Relaxed surfaces of Ti5O4Te2In (P4/mmm)

Miller indices refer to the conventional cell with roughly a = 4.0 Å, c = 12.2 Å. A slab's termination, or an adsorbate's site, needn't be the most stable one. Unless it was free, the lattice is the bulk crystal's, which may come from another functional.

A (103) slab (4 In, 16 O, 8 Te and 20 Ti atoms), relaxed in r2SCAN with the first 27 atoms held:
48
Lattice="4.0542 0 0 0 17.3574 0 0 0 29.1452" pbc="T T F"
Ti 2.027 10.253 11.6
Ti 2.027 4.576 11.707
O 0 7.415 11.654
Ti 0 8.833 13.047
Te 0 0.244 13.135
O 2.027 3.083 13.082
Ti 0 5.994 13.1
O 2.027 5.994 13.1
O 2.027 8.905 13.118
Te 0 11.744 13.065
In 2.027 14.673 13.1
Ti 0 3.156 13.153
O 0 4.574 14.546
Ti 2.027 7.412 14.493
Ti 2.027 1.735 14.599
Ti 0 5.992 15.939
O 2.027 0.242 15.974
Ti 0 0.315 16.046
Ti 0 3.153 15.992
O 2.027 3.153 15.992
O 2.027 6.065 16.01
Te 0 8.904 15.957
In 2.027 11.832 15.992
Te 0 14.761 16.027
O 0 1.733 17.439
Ti 2.027 4.572 17.385
Ti 2.027 16.252 17.492
Te 0 7.534 7.361
Ti 2.027 7.427 9.013
O 2.027 9.118 10.017
O 2.027 5.917 10.153
Ti 0 8.749 10.228
Te 0 3.153 10.251
Ti 0 5.956 10.284
In 2.027 8.653 18.483
Ti 0 3.094 18.829
O 2.027 14.716 18.797
Ti 0 0.27 18.905
O 2.027 0.31 18.853
O 2.027 3.252 18.945
Te 0 6.11 18.903
Ti 0 14.945 18.913
Ti 2.027 1.656 20.273
O 0 16.163 20.339
In 2.027 5.491 21.546
Ti 0 0.213 21.563
O 2.027 0.346 21.785
Te 0 3.102 21.846

A (102) slab (3 In, 12 O, 6 Te and 15 Ti atoms), relaxed in r2SCAN with the first 16 atoms held:
36
Lattice="4.0542 0 0 0 14.802 0 0 0 26.558" pbc="T T F"
In 2.027 1.849 11.28
O 0 9.25 11.28
Te 0 13.772 11.818
Ti 2.027 6.476 11.887
Ti 0 10.913 12.369
O 2.027 10.998 12.424
Ti 0 8.139 12.976
O 2.027 8.139 12.976
O 2.027 5.281 13.527
Ti 0 5.366 13.583
Te 0 2.507 14.134
Ti 2.027 9.802 14.065
O 0 7.029 14.672
In 2.027 14.43 14.672
Te 0 11.551 15.21
Ti 2.027 4.256 15.279
Te 0 8.72 7.025
Ti 2.027 8.797 8.709
O 2.027 10.645 9.417
Ti 0 10.315 9.641
O 2.027 7.473 10.073
Ti 0 7.58 10.229
Te 0 4.747 10.716
Ti 2.027 12.002 10.842
Ti 0 8.644 15.772
O 2.027 8.802 15.829
O 2.027 5.907 16.336
Ti 0 5.881 16.391
O 2.027 3.004 16.861
Ti 0 3.252 16.934
Ti 2.027 7.516 17.454
In 2.027 11.546 17.833
O 0 4.731 18.085
Te 0 9.241 18.698
Ti 0 6.357 19.008
O 2.027 6.526 19.195

A (312) slab (9 In, 36 O, 18 Te and 45 Ti atoms), relaxed in r2SCAN with the first 44 atoms held:
108
Lattice="12.8205 0 0 5.1282 12.6462 0 0 0 26.6009" pbc="T T F"
Te 6.41 5.293 11.116
O 8.974 11.64 11.111
O 1.923 1.17 11.315
O 8.333 1.17 11.315
O 12.82 3.346 11.519
Te 15.385 9.693 11.515
Ti 7.051 11.869 11.718
Ti 13.461 11.869 11.718
Ti 6.41 1.3 11.943
In 8.974 7.623 11.943
Ti 4.487 3.376 12.168
Ti 10.897 3.376 12.168
Te 2.564 5.553 12.372
O 5.128 11.9 12.367
O 4.487 1.43 12.571
O 10.897 1.43 12.571
O 8.974 3.606 12.775
Te 11.538 9.953 12.77
Ti 9.615 12.129 12.974
Ti 16.026 12.129 12.974
Ti 2.564 1.56 13.199
In 5.128 7.883 13.199
Ti 7.051 3.636 13.423
Ti 13.461 3.636 13.423
Te 11.538 5.813 13.627
O 14.103 12.16 13.622
O 7.051 1.69 13.826
O 13.461 1.69 13.826
O 5.128 3.866 14.03
Te 7.692 10.213 14.025
Ti 5.769 12.389 14.229
Ti 12.179 12.389 14.229
Ti 11.538 1.82 14.454
In 14.103 8.143 14.454
Ti 3.205 3.896 14.679
Ti 9.615 3.896 14.679
Te 7.692 6.073 14.883
O 10.256 12.42 14.878
O 3.205 1.95 15.082
O 9.615 1.95 15.082
O 14.103 4.126 15.286
Te 16.667 10.473 15.281
Ti 3.205 0.003 15.485
Ti 9.615 0.003 15.485
Te 5.117 2.852 6.892
Te 10.507 10.437 7.825
Ti 4.993 0.494 8.202
Te 14.006 4.571 8.269
O 3.054 0.583 8.61
O 9.541 0.961 8.631
Ti 2.992 2.591 8.557
Ti 9.346 2.8 8.607
In 8.581 7.974 8.573
O 16.08 11.11 8.785
Ti 14.459 11.799 8.953
O 7.612 3.038 9.075
Ti 8.478 11.43 9.327
Te 6.232 10.065 9.503
Ti 1.282 0.655 9.569
Ti 5.773 2.877 9.641
Ti 12.338 2.886 9.721
Te 10.388 5.034 9.742
O 12.168 0.917 9.844
In 4.051 7.388 9.825
O 5.803 0.904 9.937
O 12.877 11.371 9.884
O 3.825 3.088 10.233
In 13.091 6.843 10.44
Ti 16.963 11.609 10.405
Ti 11.009 11.605 10.46
Ti 10.259 1.141 10.643
Ti 1.923 3.127 10.951
Ti 8.311 3.119 10.974
Ti 7.693 2.103 15.698
In 10.536 8.676 15.754
Ti 12.201 4.193 15.923
Te 3.879 6.496 15.868
Ti 5.707 4.179 15.952
O 1.241 0.003 16.13
O 5.774 2.212 16.345
O 12.177 2.242 16.332
O 10.19 4.395 16.534
Te 12.858 10.77 16.606
Ti 5.781 0.257 16.723
In 6.332 8.808 16.665
Ti 12.133 0.315 16.804
Ti 3.867 2.289 16.987
Ti 8.172 4.335 17.203
Ti 2.013 4.437 17.162
O 10.187 0.347 17.435
O 8.309 2.518 17.647
Te 12.724 6.564 17.619
Ti 1.906 0.544 17.823
O 1.947 2.515 17.756
O 6.391 4.713 17.847
Ti 8.243 0.677 17.967
Te 8.858 11.057 18.011
Ti 12.818 2.568 18.125
Ti 10.898 4.677 18.22
Ti 4.693 4.344 18.581
O 6.5 0.47 18.688
O 3.037 5.148 18.687
In 15.57 7.475 18.685
O 4.5 2.56 19.002
Ti 4.743 0.714 19.092
Ti 10.687 1.213 19.057
O 11.106 3.052 19.132
Te 5.22 12.598 19.756

A (203) slab (6 In, 24 O, 12 Te and 30 Ti atoms), relaxed in r2SCAN with the first 36 atoms held:
72
Lattice="4.0542 0 0 0 27.5923 0 0 0 28.3359" pbc="T T F"
Ti 0 12.006 11.843
Ti 2.027 25.803 11.843
In 2.027 2.877 11.877
Ti 2.027 7.544 11.91
O 2.027 12.098 11.888
O 2.027 21.249 11.866
Ti 0 21.34 11.91
Te 0 0.086 12.765
Ti 0 9.329 12.787
O 2.027 9.329 12.787
Te 0 18.571 12.809
O 0 23.125 12.787
O 2.027 6.559 13.685
Ti 0 6.651 13.73
Ti 2.027 11.113 13.663
In 2.027 15.78 13.696
Ti 2.027 20.447 13.73
Ti 0 24.909 13.663
O 2.027 25 13.708
Te 0 3.881 14.628
O 0 8.435 14.606
Te 0 12.989 14.584
Ti 0 22.231 14.606
O 2.027 22.231 14.606
In 2.027 1.09 15.516
Ti 2.027 5.757 15.549
Ti 0 10.219 15.482
O 2.027 10.311 15.527
O 2.027 19.462 15.505
Ti 0 19.553 15.549
Ti 2.027 24.015 15.482
Ti 0 7.541 16.426
O 2.027 7.541 16.426
Te 0 16.784 16.448
O 0 21.338 16.426
Te 0 25.892 16.404
Te 0 8.944 6.861
Ti 2.027 9.417 8.469
O 2.027 11.339 8.891
Te 0 20.904 8.932
Ti 0 11.062 9.208
O 2.027 8.311 10.008
Ti 0 8.421 10.117
In 2.027 18.325 10.072
Ti 2.027 12.836 10.154
Ti 2.027 22.238 10.248
Te 0 14.682 10.375
O 2.027 24.209 10.61
Te 0 5.679 10.963
O 0 10.235 10.954
Ti 0 23.973 11.055
In 2.027 13.511 17.194
O 2.027 4.733 17.28
Ti 0 4.997 17.322
Ti 2.027 9.288 17.312
Ti 0 23.077 17.32
Ti 2.027 18.649 17.378
O 2.027 23.236 17.361
O 2.027 20.426 18.215
O 0 6.612 18.262
Te 0 11.14 18.289
Ti 0 20.403 18.266
Ti 0 8.335 18.994
In 2.027 26.198 19.002
O 2.027 17.622 19.099
Ti 0 17.856 19.125
Ti 2.027 22.157 19.129
O 2.027 8.511 19.161
O 0 19.472 20.086
Te 0 24.017 20.156
Ti 0 21.19 20.815
O 2.027 21.381 20.978

A (203) slab (9 In, 36 O, 18 Te and 45 Ti atoms), relaxed in r2SCAN with the first 36 atoms held:
108
Lattice="4.0542 0 0 0 27.5923 0 0 0 33.7945" pbc="T T F"
Te 0 3.881 14.628
O 0 8.435 14.606
Te 0 12.989 14.584
Ti 0 22.231 14.606
O 2.027 22.231 14.606
In 2.027 1.09 15.516
Ti 2.027 5.757 15.549
Ti 0 10.219 15.482
O 2.027 10.311 15.527
O 2.027 19.462 15.505
Ti 0 19.553 15.549
Ti 2.027 24.015 15.482
Ti 0 7.541 16.426
O 2.027 7.541 16.426
Te 0 16.784 16.448
O 0 21.338 16.426
Te 0 25.892 16.404
O 2.027 4.772 17.324
Ti 2.027 9.326 17.302
In 2.027 13.993 17.335
Ti 0 23.122 17.302
O 2.027 23.213 17.347
Ti 0 4.864 17.369
Ti 2.027 18.66 17.369
O 0 6.648 18.245
Te 0 11.202 18.223
Ti 0 20.444 18.245
O 2.027 20.444 18.245
Te 0 2.094 18.267
Ti 0 8.432 19.121
O 2.027 17.675 19.144
Ti 2.027 22.228 19.121
Ti 2.027 3.97 19.189
O 2.027 8.524 19.166
Ti 0 17.766 19.189
In 2.027 26.895 19.155
Te 0 8.905 6.909
Ti 2.027 9.412 8.498
O 2.027 11.335 8.921
Te 0 20.901 8.926
Ti 0 11.057 9.235
O 2.027 8.293 10.03
In 2.027 18.418 10.014
Ti 0 8.432 10.112
Ti 2.027 12.822 10.196
Ti 2.027 22.236 10.271
Te 0 14.703 10.473
O 2.027 24.183 10.637
Te 0 5.654 10.933
O 0 10.235 10.978
Ti 0 24.015 11.067
Te 0 27.432 11.838
Ti 2.027 7.503 11.92
Ti 0 12.021 11.87
O 2.027 12.092 11.94
O 2.027 21.244 11.887
Ti 0 21.357 11.898
In 2.027 3.264 11.996
Ti 2.027 25.667 11.954
Te 0 18.557 12.736
Ti 0 9.304 12.791
O 2.027 9.323 12.774
O 0 23.141 12.782
In 2.027 15.605 13.148
O 2.027 6.536 13.677
Ti 0 6.655 13.722
Ti 2.027 11.097 13.694
Ti 2.027 20.43 13.746
Ti 0 24.921 13.673
O 2.027 25.031 13.736
Te 0 24.12 20.049
O 2.027 5.747 20.074
Ti 0 5.759 20.059
O 0 19.539 20.07
Te 0 14.97 20.179
In 2.027 12.106 20.698
Ti 2.027 7.523 20.944
O 2.027 2.975 20.957
Ti 0 3.074 21.024
Ti 2.027 16.87 21.046
Ti 0 21.294 20.957
O 2.027 21.435 20.995
O 0 4.846 21.891
Te 0 9.433 21.879
Ti 0 18.63 21.924
O 2.027 18.654 21.868
Te 0 0.288 21.965
In 2.027 24.61 22.633
Ti 2.027 2.161 22.849
Ti 0 6.592 22.774
O 2.027 6.744 22.833
O 2.027 15.868 22.792
Ti 0 16.104 22.824
Ti 2.027 20.396 22.781
Ti 0 3.924 23.743
O 2.027 3.947 23.682
O 0 17.729 23.755
Te 0 22.248 23.758
In 2.027 9.726 24.469
Ti 0 19.46 24.47
O 2.027 1.158 24.589
Ti 0 1.379 24.611
Ti 2.027 5.677 24.603
O 2.027 19.627 24.632
O 0 3.002 25.564
Te 0 7.54 25.617
Ti 0 4.721 26.285
O 2.027 4.91 26.45

A (101) slab (3 In, 12 O, 6 Te and 15 Ti atoms), relaxed in r2SCAN with the first 15 atoms held:
36
Lattice="4.0542 0 0 0 13.0303 0 0 0 26.2514" pbc="T T F"
O 2.027 0.094 11.195
Te 0 6.632 11.203
Ti 0 13.027 11.164
Ti 2.027 8.618 11.853
In 2.027 3.992 12.472
Ti 0 10.508 12.472
O 2.027 10.508 12.472
Ti 2.027 12.397 13.09
Te 0 1.353 13.741
O 2.027 7.891 13.748
Ti 0 7.988 13.78
O 0 9.877 14.398
Ti 0 11.766 15.017
O 2.027 11.863 15.048
Te 0 5.371 15.056
Te 0 8.32 7.052
Ti 2.027 9.886 8.156
O 2.027 11.866 8.25
In 2.027 6.046 8.465
Ti 0 11.767 8.708
Te 0 2.213 8.987
Ti 2.027 0.489 9.347
O 2.027 9.139 9.9
Ti 0 9.257 9.905
O 0 11.142 10.53
Ti 2.027 7.359 15.72
In 2.027 2.223 16.265
Ti 0 9.224 16.343
O 2.027 9.238 16.296
Ti 2.027 11.086 16.956
O 2.027 6.588 17.567
Ti 0 6.831 17.563
Te 0 0.03 17.671
O 0 8.566 18.279
Ti 0 10.377 18.757
O 2.027 10.574 18.896

A (201) slab (6 In, 24 O, 12 Te and 30 Ti atoms), relaxed in r2SCAN with the first 26 atoms held:
72
Lattice="4.0542 0 0 0 25.0967 0 0 0 26.3613" pbc="T T F"
In 2.027 18.004 11.009
Te 0 7.542 11.351
Ti 2.027 9.604 11.689
O 2.027 22.052 11.672
Ti 0 22.153 11.689
Ti 0 11.566 12.01
O 2.027 11.566 12.01
O 0 24.114 12.01
Ti 0 0.979 12.331
O 2.027 1.08 12.347
Ti 2.027 13.528 12.331
Te 0 15.59 12.668
In 2.027 5.128 13.01
Te 0 19.762 13.351
O 2.027 9.176 13.673
Ti 0 9.277 13.689
Ti 2.027 21.825 13.689
O 0 11.239 14.01
Ti 0 23.787 14.01
O 2.027 23.787 14.01
Ti 2.027 0.652 14.331
Ti 0 13.2 14.331
O 2.027 13.301 14.348
Te 0 2.715 14.669
In 2.027 17.349 15.01
Te 0 6.887 15.352
Te 0 8.531 7.014
Te 0 15.487 7.614
O 2.027 12.217 7.656
O 2.027 22.677 7.684
Ti 2.027 10.255 7.843
Ti 0 22.869 7.792
O 0 24.738 7.974
Ti 0 12.239 8.095
O 2.027 1.699 8.336
Ti 0 1.477 8.376
Ti 2.027 14.019 8.461
In 2.027 6.507 8.807
Te 0 20.431 9.334
O 2.027 9.814 9.684
Ti 0 9.922 9.675
Ti 2.027 22.478 9.676
O 0 11.885 9.992
Ti 0 24.428 9.984
O 2.027 24.42 10.033
Ti 2.027 1.276 10.299
Ti 0 13.843 10.337
O 2.027 14.007 10.357
Te 0 3.329 10.577
Ti 2.027 8.95 15.7
O 2.027 21.37 15.662
Ti 0 21.482 15.697
Ti 0 10.895 16.038
O 2.027 10.899 15.986
O 0 23.444 16.023
Ti 0 0.305 16.349
O 2.027 0.433 16.342
Ti 2.027 12.821 16.36
Te 0 14.906 16.764
In 2.027 3.66 17.225
Ti 2.027 21.259 17.55
O 2.027 8.477 17.645
Ti 0 8.699 17.595
Ti 0 23.126 17.918
O 0 10.528 18.05
Te 0 19.46 18.019
Ti 2.027 25.044 18.174
Ti 0 12.381 18.253
O 2.027 12.624 18.358
O 2.027 23.063 18.397
In 2.027 16.839 18.572
Te 0 1.617 19.067

A (311) slab (8 In, 32 O, 16 Te and 40 Ti atoms), relaxed in r2SCAN with the first 38 atoms held:
96
Lattice="12.8205 0 0 -3.8461 12.4497 0 0 0 25.529" pbc="T T F"
Ti 10.256 0.528 10.743
O 0 10.899 10.958
Ti 1.923 2.571 11.176
Ti 8.333 2.571 11.176
Te 6.41 8.922 11.163
O 1.923 0.594 11.38
O 8.333 0.594 11.38
In 0 6.819 11.38
Te 6.41 4.716 11.598
Ti -1.923 11.067 11.585
Ti 4.487 11.067 11.585
O 0 2.739 11.803
Ti 6.41 0.66 12.018
O 8.974 11.031 12.233
Te 2.564 9.054 12.438
Ti 4.487 2.703 12.451
Ti 10.897 2.703 12.451
O 4.487 0.726 12.656
O 10.897 0.726 12.656
In 8.974 6.951 12.656
Te 2.564 4.848 12.873
Ti 0.641 11.199 12.86
Ti 7.051 11.199 12.86
O 8.974 2.871 13.078
Ti 2.564 0.792 13.293
O 5.128 11.163 13.508
Ti 0.641 2.835 13.726
Ti 7.051 2.835 13.726
Te -1.282 9.186 13.713
O 0.641 0.858 13.931
O 7.051 0.858 13.931
In 5.128 7.083 13.931
Te -1.282 4.98 14.149
Ti -3.205 11.331 14.136
Ti 3.205 11.331 14.136
O 5.128 3.003 14.353
Ti 11.538 0.924 14.568
O 1.282 11.295 14.784
O 6.814 0.273 7.21
Ti 6.839 2.124 7.504
Te 5.076 4.198 7.493
Te 1.155 9.615 7.706
Ti 3.415 11.002 7.831
Ti 5.106 0.139 8.307
Te 1.028 3.279 8.295
O 3.11 0.281 8.566
Ti 9.44 2.112 8.594
O 7.662 10.553 8.557
Ti 3.473 2.264 8.677
O 9.657 0.294 8.758
Ti 5.937 10.862 9.035
O 7.647 2.415 9.238
In 7.607 6.569 9.167
Ti -0.8 10.829 9.229
Ti 1.328 0.584 9.525
O 3.915 10.785 9.636
In 2.838 5.828 9.692
Te -2.446 8.739 9.838
O 12.211 0.445 9.996
Ti 5.793 2.425 9.972
Te 10.242 4.45 9.994
O 5.749 0.431 10.116
Ti -0.722 2.386 10.085
Ti 1.941 10.916 10.239
Ti 8.441 10.88 10.206
O 3.868 2.62 10.528
In 1.307 7.359 14.895
Ti 3.138 2.975 15.032
Ti 9.555 2.988 15.032
Te 7.738 9.283 15.014
O 9.64 0.985 15.214
Te 7.694 5.33 15.229
O 3.165 1.036 15.321
Ti 5.841 11.436 15.386
Ti -0.718 11.528 15.484
O 1.232 3.201 15.577
Ti 7.754 0.982 15.857
O -2.592 11.359 16.05
Ti -0.616 2.987 16.143
In 10.188 7.482 16.177
Ti 6.151 3.137 16.271
O 12.246 1.147 16.515
Te 3.753 9.477 16.518
Ti 1.944 11.611 16.541
O 5.883 1.147 16.612
Ti 8.456 11.741 16.589
O 10.389 3.323 16.914
Ti 4.021 1.264 17.094
O 6.667 11.413 17.302
Te 3.787 3.947 17.547
Ti 8.766 2.816 17.696
Ti 4.911 11.611 17.773
O 8.487 0.997 17.882
O 7.165 3.655 17.903
In 6.383 5.817 18.175
Te -0.103 11.301 18.278

A (313) slab (9 In, 36 O, 18 Te and 45 Ti atoms), relaxed in r2SCAN with the first 43 atoms held:
108
Lattice="12.8205 0 0 1.282 12.9671 0 0 0 25.7044" pbc="T T F"
Ti 1.282 1.141 11.023
Ti 5.769 3.229 11.046
Ti 12.179 3.229 11.046
Te 10.256 5.416 11.038
Te 6.41 9.833 11.008
Ti 4.487 12.019 11
Ti 10.897 12.019 11
O 5.769 1.331 11.635
O 12.179 1.331 11.635
O 3.846 3.517 11.628
In 12.82 7.814 11.635
O 8.974 12.112 11.643
Ti 10.256 1.521 12.247
Te 2.564 10.213 12.233
Ti 7.051 12.4 12.225
Ti 13.461 12.4 12.225
Ti 1.923 3.61 12.27
Ti 8.333 3.61 12.27
Te 6.41 5.796 12.262
O 1.923 1.711 12.86
O 8.333 1.711 12.86
O 12.82 3.897 12.852
In 8.974 8.195 12.86
O 5.128 12.493 12.867
Ti 3.205 12.78 13.449
Ti 9.615 12.78 13.449
Ti 6.41 1.901 13.472
Ti 4.487 3.99 13.494
Ti 10.897 3.99 13.494
Te 2.564 6.176 13.487
Te 11.538 10.594 13.457
O 4.487 2.091 14.084
O 10.897 2.091 14.084
O 8.974 4.277 14.076
In 5.128 8.575 14.084
O 1.282 12.873 14.092
Ti 4.487 0.193 14.674
Ti 10.897 0.193 14.674
Ti 2.564 2.282 14.696
Ti 0.641 4.37 14.719
Ti 7.051 4.37 14.719
Te 11.538 6.556 14.711
Te 7.692 10.974 14.681
Te 8.454 2.358 6.338
Te 1.384 10.108 7.326
Ti 10.886 2.01 7.513
Ti 4.221 2.171 7.546
Ti 13.956 12.895 7.491
O 10.753 0.055 7.772
O 4.431 0.342 7.824
O 2.453 2.472 7.937
In 12.289 7.68 7.96
O 7.362 10.982 8.227
Te 5.238 4.582 8.402
Ti 5.646 11.548 8.421
Ti 8.97 0.492 8.615
Ti 0.669 2.45 8.622
Ti 7.103 2.494 8.717
Ti 12.153 11.316 8.738
O 0.687 0.516 9.111
O 7.049 0.557 9.085
O 11.537 2.859 9.09
O 3.915 11.328 9.204
In 7.761 7.176 9.497
Te 10.282 9.471 9.573
Ti 2.052 11.583 9.733
Ti 8.276 11.591 9.731
Ti 5.125 0.825 9.752
Te 1.26 5.043 9.761
Ti 3.188 2.848 9.853
Ti 9.652 2.819 9.88
O 9.629 0.926 10.403
O 3.205 0.952 10.412
O 7.727 3.208 10.392
O 12.872 11.701 10.433
In 3.827 7.054 10.507
O 8.923 0.245 15.31
O 0.636 2.463 15.311
O 7.039 2.489 15.317
O 5.06 4.67 15.311
In 1.848 8.535 15.739
Ti 0.641 0.556 15.885
Ti 6.996 0.613 15.968
Ti 11.546 2.609 15.966
Ti 3.026 4.717 16
Ti 9.641 4.819 15.986
Te 3.864 11.376 15.971
Te 7.682 6.926 16.078
In 10.345 9.437 16.187
O 1.206 5.064 16.543
O 5.046 0.73 16.578
O 3.193 2.914 16.595
O 9.617 2.872 16.667
Ti 9.59 0.926 16.942
Ti 5.785 5.199 16.954
Ti 3.096 1.103 17.054
Ti 7.694 2.956 17.083
Ti 12.262 4.865 17.277
Te 12.71 11.831 17.361
O 10.544 5.414 17.502
In 5.957 9.221 17.533
O 1.362 0.979 17.81
Te 3.815 6.899 17.782
O 12.2 3.105 17.899
O 6.005 3.623 17.974
Ti 5.535 1.796 18.079
Ti 12.428 1.285 18.187
Te 7.728 0.544 18.905
